Relaxed point defects in Ag2ZnIn2S5 (Cm)

Each is one defect in a periodic cell, named by the atoms that it adds and removes. Nearby atoms may have rearranged, and its site needn't be the most stable one. Unless it was free, the lattice is the bulk crystal's, which may come from another functional.

Bi in place of one S atom (Ag10BiIn10S24Zn5, charge +1), relaxed in HSE06:
50
Lattice="1.6132 -7.9686 -5.6218 -10.4861 -1.9921 0.0204 3.2264 3.9843 -11.2435" pbc="T T T"
S -6.028 -4.016 -15.379
Zn 2.305 -1.995 -14.606
S -2.114 -4.269 -14.085
In -4.581 -4.089 -13.456
S 1.809 -3.996 -13.416
S 1.842 -0.028 -13.366
In -0.423 -0.021 -12.43
In -0.357 -4.066 -12.316
S -4.827 -2.042 -12.076
S -4.83 -5.989 -11.936
Ag 3.205 -3.926 -11.273
Ag -7.251 -1.996 -11.187
Ag -7.231 1.902 -11.215
S -0.684 2.004 -10.98
S -0.624 -2.014 -10.919
S -0.772 -5.973 -10.801
Ag -3.019 -2.518 -10.461
Ag -3.071 2.441 -10.43
Ag -3.238 -5.658 -9.965
S -7.657 -7.902 -9.701
S 2.762 1.968 -9.705
S -7.626 -3.987 -9.639
Bi -3.681 -0.056 -9.06
Zn 0.702 -5.954 -8.9
Zn 0.642 1.938 -8.925
Zn 0.719 -1.947 -8.849
S -3.676 -7.847 -8.63
S -3.734 -3.661 -8.434
In -6.059 -7.92 -7.886
In -6.221 -0.036 -7.761
S 0.17 -3.96 -7.723
In -6.166 -3.943 -7.707
S 0.211 0.011 -7.667
In -2.025 -7.92 -6.817
In -2.082 -0.002 -6.692
In -2.026 -3.934 -6.637
S -6.351 -5.997 -6.359
S -6.475 -1.986 -6.269
Ag -8.81 -5.982 -5.633
Ag 1.572 0.018 -5.519
S -2.4 -5.983 -5.273
S -2.348 -1.973 -5.163
Ag -4.799 -1.977 -4.383
Ag -4.828 -6.265 -4.34
S -9.226 -4.029 -4.066
Zn -0.878 -1.998 -3.277
S -5.272 -4.092 -3.01
In -7.633 -4.02 -2.246
S -1.38 0.013 -2.119
S -8.042 -1.991 -0.871

Bi in place of one S atom (Ag10BiIn10S24Zn5, atomic moments summing to 0.7 μB), relaxed in HSE06:
50
Lattice="1.6132 -7.9686 -5.6218 -10.4861 -1.9921 0.0204 3.2264 3.9843 -11.2435" pbc="T T T"
S -6.031 -4.018 -15.35
Zn 2.31 -2.007 -14.571
S -2.12 -4.015 -14.09
In -4.546 -4.059 -13.442
S 1.781 -4.002 -13.404
S 1.816 -0.03 -13.352
In -0.448 -0.022 -12.391
In -0.406 -4.04 -12.322
S -4.873 -5.993 -11.973
S -4.839 -2.039 -12.039
Ag 3.174 -3.917 -11.271
Ag -7.26 -1.981 -11.18
Ag -7.235 1.916 -11.213
S -0.698 2.011 -10.955
S -0.64 -2.012 -10.886
S -0.724 -5.982 -10.821
Ag -3.05 -2.518 -10.354
Ag -3.092 2.508 -10.363
Ag -3.175 -5.84 -10.121
S -7.647 -7.906 -9.702
S 2.749 1.978 -9.704
S -7.623 -3.983 -9.64
Bi -3.65 -0.003 -9.082
Zn 0.709 -5.948 -8.901
Zn 0.722 -1.944 -8.853
Zn 0.636 1.932 -8.914
S -3.679 -7.916 -8.614
S -3.723 -3.967 -8.461
In -6.057 -7.928 -7.877
In -6.152 -0.034 -7.809
In -6.123 -3.961 -7.731
S 0.177 -3.96 -7.718
S 0.233 0.003 -7.653
In -2.033 -7.94 -6.805
In -2.044 -3.956 -6.67
In -2.101 -0.016 -6.746
S -6.407 -6.001 -6.369
S -6.465 -1.996 -6.308
Ag -8.849 -5.978 -5.597
Ag -8.889 -1.985 -5.491
S -2.354 -5.994 -5.263
S -2.327 -1.995 -5.185
Ag -4.779 -6.1 -4.45
Ag -4.774 -1.988 -4.445
S -9.226 -4.021 -4.032
Zn -0.89 -2.013 -3.274
S -5.29 -4.032 -2.974
In -7.644 -4.014 -2.191
S -1.391 0.012 -2.127
S -8.052 -1.967 -0.852

Bi in place of one S atom (Ag10BiIn10S24Zn5, charge -1), relaxed in HSE06:
50
Lattice="1.6132 -7.9686 -5.6218 -10.4861 -1.9921 0.0204 3.2264 3.9843 -11.2435" pbc="T T T"
Ag -1.49 -5.228 -15.965
S -6.037 -4.024 -15.328
Zn 2.306 -2.019 -14.547
S -2.145 -3.734 -14.069
In -4.532 -4.049 -13.417
S 1.74 -4.012 -13.401
S 1.78 -0.043 -13.336
In -0.463 -4.038 -12.318
In -0.486 -0.046 -12.347
S -4.932 -5.995 -11.983
S -4.828 -2.051 -11.993
Ag 3.12 -3.908 -11.267
Ag -7.237 -1.963 -11.19
Ag -7.251 1.911 -11.203
S -0.684 -2.027 -10.854
S -0.723 2.016 -10.939
S -0.702 -5.989 -10.82
Ag -3.152 -5.972 -10.24
Ag -3.145 -2.229 -10.041
S -7.65 -7.918 -9.706
S 2.729 1.972 -9.698
S -7.635 -3.973 -9.648
Bi -3.648 0.279 -9.07
Zn 0.703 -5.938 -8.903
Zn 0.705 -1.939 -8.869
Zn 0.619 1.923 -8.902
S -3.686 -7.947 -8.607
S -3.718 -4.137 -8.506
In -6.063 -7.939 -7.877
In -6.092 -3.966 -7.77
In -6.099 -0.03 -7.846
S 0.187 -3.959 -7.705
S 0.237 -0.007 -7.64
In -2.044 -7.959 -6.797
In -2.137 -0.036 -6.806
In -2.067 -3.962 -6.719
S -6.441 -5.996 -6.389
S -6.469 -2.008 -6.344
Ag -8.865 -5.971 -5.562
Ag -8.884 -2.016 -5.48
S -2.325 -5.991 -5.27
S -2.309 -2.015 -5.204
Ag -4.754 -5.897 -4.537
Ag -4.751 -1.957 -4.523
S -9.229 -4.023 -3.984
Zn -0.907 -2.037 -3.263
S -5.309 -3.939 -2.945
In -7.652 -4.03 -2.124
S -1.403 0.006 -2.132
S -8.062 -1.947 -0.831
